Relaxed crystal structures

KTeOF3 (P42/n), relaxed in r2SCAN:
{"group": "P4_2/n", "origin": 2, "cell": {"a": 10.075, "c": 7.899}, "sites": [["K", "2a", 0.25, 0.25, 0.25], ["K", "2b", 0.25, 0.25, 0.75], ["K", "4c", 0, 0, 0], ["Te", "8g", 0.0939, 0.6192, 0.0397], ["O", "8g", 0.004, 0.0304, 0.6505], ["F", "8g", 0.0106, 0.2357, 0.3918], ["F", "8g", 0.0692, 0.2559, 0.9884], ["F", "8g", 0.1055, 0.6888, 0.2796]]}

NaTeOF5 (P1), relaxed in r2SCAN:
{"group": "P1", "cell": {"a": 5.801, "b": 5.796, "c": 5.758, "alpha": 54.59, "beta": 53.78, "gamma": 55.66}, "sites": [["Te", "1a", 0.004, 0.014, 0.991], ["Na", "1a", 0.502, 0.4817, 0.5047], ["O", "1a", 0.0857, 0.35, 0.7885], ["F", "1a", 0.7632, 0.0569, 0.3789], ["F", "1a", 0.3409, 0.7545, 0.1042], ["F", "1a", 0.9053, 0.663, 0.2136], ["F", "1a", 0.2206, 0.8907, 0.6539], ["F", "1a", 0.6492, 0.1887, 0.9215]]}

Na12BeTe3F8 (I-43m), relaxed in r2SCAN:
{"group": "I-43m", "cell": {"a": 9.405}, "sites": [["Be", "2a", 0, 0, 0], ["Te", "6b", 0, 0.5, 0.5], ["F", "8c", 0.0947, 0.0947, 0.0947], ["F", "8c", 0.2661, 0.2661, 0.2661], ["Na", "24g", 0.2533, 0.2533, 0.0098]]}

K2TeOF4 (C2/c), relaxed in r2SCAN:
{"group": "C2/c", "cell": {"a": 6.215, "b": 13.926, "c": 6.553, "beta": 89.06}, "sites": [["Te", "4e", 0, 0.1007, 0.25], ["O", "4e", 0, 0.2301, 0.25], ["F", "8f", 0.2975, 0.1016, 0.096], ["F", "8f", 0.1646, 0.1063, 0.5235], ["K", "4e", 0, 0.7517, 0.25], ["K", "4e", 0, 0.4276, 0.25]]}

Na12MgTe3F8 (I-43m), relaxed in r2SCAN:
{"group": "I-43m", "cell": {"a": 9.557}, "sites": [["Mg", "2a", 0, 0, 0], ["Te", "6b", 0, 0.5, 0.5], ["F", "8c", 0.1108, 0.1108, 0.1108], ["F", "8c", 0.2758, 0.2758, 0.2758], ["Na", "24g", 0.2584, 0.2584, 0.0128]]}

Na24BeTe7F12 (P-43m), relaxed in r2SCAN:
{"group": "P-43m", "cell": {"a": 9.379}, "sites": [["Be", "1a", 0, 0, 0], ["Te", "1b", 0.5, 0.5, 0.5], ["Te", "3c", 0, 0.5, 0.5], ["Te", "3d", 0.5, 0, 0], ["F", "4e", 0.0947, 0.0947, 0.0947], ["F", "4e", 0.2609, 0.2609, 0.2609], ["F", "4e", 0.7555, 0.7555, 0.7555], ["Na", "12i", 0.2543, 0.2543, 0.0074], ["Na", "12i", 0.7489, 0.7489, 0.5036]]}

Na7Te2F3 (P4/mmm), relaxed in r2SCAN:
{"group": "P4/mmm", "cell": {"a": 4.674, "c": 32.191}, "sites": [["Na", "1c", 0.5, 0.5, 0], ["F", "2f", 0, 0.5, 0], ["F", "2h", 0.5, 0.5, 0.0703], ["Na", "4i", 0, 0.5, 0.0664], ["Te", "2g", 0, 0, 0.1375], ["Na", "2h", 0.5, 0.5, 0.1391], ["F", "2h", 0.5, 0.5, 0.2108], ["Na", "4i", 0, 0.5, 0.2102], ["Te", "2g", 0, 0, 0.2826], ["Na", "2h", 0.5, 0.5, 0.2829], ["F", "2h", 0.5, 0.5, 0.3552], ["Na", "4i", 0, 0.5, 0.3551], ["Te", "2g", 0, 0, 0.4276], ["Na", "2h", 0.5, 0.5, 0.4276], ["F", "1d", 0.5, 0.5, 0.5], ["Na", "2e", 0, 0.5, 0.5]]}

Na24BeTe7F12 (Amm2), relaxed in r2SCAN:
{"group": "Amm2", "cell": {"a": 13.267, "b": 13.255, "c": 9.374}, "sites": [["Be", "2a", 0, 0, 0], ["Te", "2a", 0, 0, 0.4948], ["Te", "2b", 0.5, 0, -0.0108], ["Te", "2b", 0.5, 0, 0.4839], ["Te", "8f", 0.2506, 0.2487, -0.0068], ["F", "4d", 0, 0.0948, 0.0953], ["F", "4c", 0.0947, 0, 0.9055], ["F", "4d", 0, 0.2667, 0.2628], ["F", "4e", 0.5, 0.2498, 0.2388], ["F", "4c", 0.2603, 0, 0.7312], ["F", "4c", 0.2449, 0, 0.2378], ["Na", "4d", 0, 0.2529, 0.0068], ["Na", "4c", 0.255, 0, 0.9869], ["Na", "4e", 0.5, 0.2491, -0.0115], ["Na", "4c", 0.2516, 0, 0.4876], ["Na", "8f", 0.124, 0.1317, 0.2516], ["Na", "8f", 0.1307, 0.1212, 0.7432], ["Na", "8f", 0.3741, 0.1251, 0.2391], ["Na", "8f", 0.3774, 0.1251, 0.7365]]}

Na24BeTe7F12 (P3m1), relaxed in r2SCAN:
{"group": "P3m1", "cell": {"a": 6.673, "c": 21.61}, "sites": [["Be", "1a", 0, 0, 0], ["F", "1a", 0, 0, 0.0711], ["F", "3d", 0.8758, 0.1242, 0.9756], ["Te", "1b", "1/3", "2/3", 0.116], ["Te", "1c", "2/3", "1/3", 0.2499], ["Te", "1a", 0, 0, 0.3778], ["Te", "1b", "1/3", "2/3", 0.4994], ["Te", "1a", 0, 0, 0.6225], ["Te", "1c", "2/3", "1/3", 0.7468], ["Te", "1b", "1/3", "2/3", 0.8745], ["F", "1c", "2/3", "1/3", 0.066], ["F", "1a", 0, 0, 0.1954], ["F", "1b", "1/3", "2/3", 0.3114], ["F", "1c", "2/3", "1/3", 0.4328], ["F", "1c", "2/3", "1/3", 0.5659], ["F", "1b", "1/3", "2/3", 0.687], ["F", "1a", 0, 0, 0.8128], ["F", "1c", "2/3", "1/3", 0.9235], ["Na", "3d", 0.5125, 0.4875, -0.0057], ["Na", "3d", 0.8337, 0.1663, 0.1265], ["Na", "3d", 0.1661, 0.8339, 0.2514], ["Na", "3d", 0.4998, 0.5002, 0.3748], ["Na", "3d", 0.8265, 0.1735, 0.4999], ["Na", "3d", 0.4999, 0.5001, 0.6248], ["Na", "3d", 0.167, 0.833, 0.7489], ["Na", "3d", 0.8306, 0.1694, 0.8713]]}
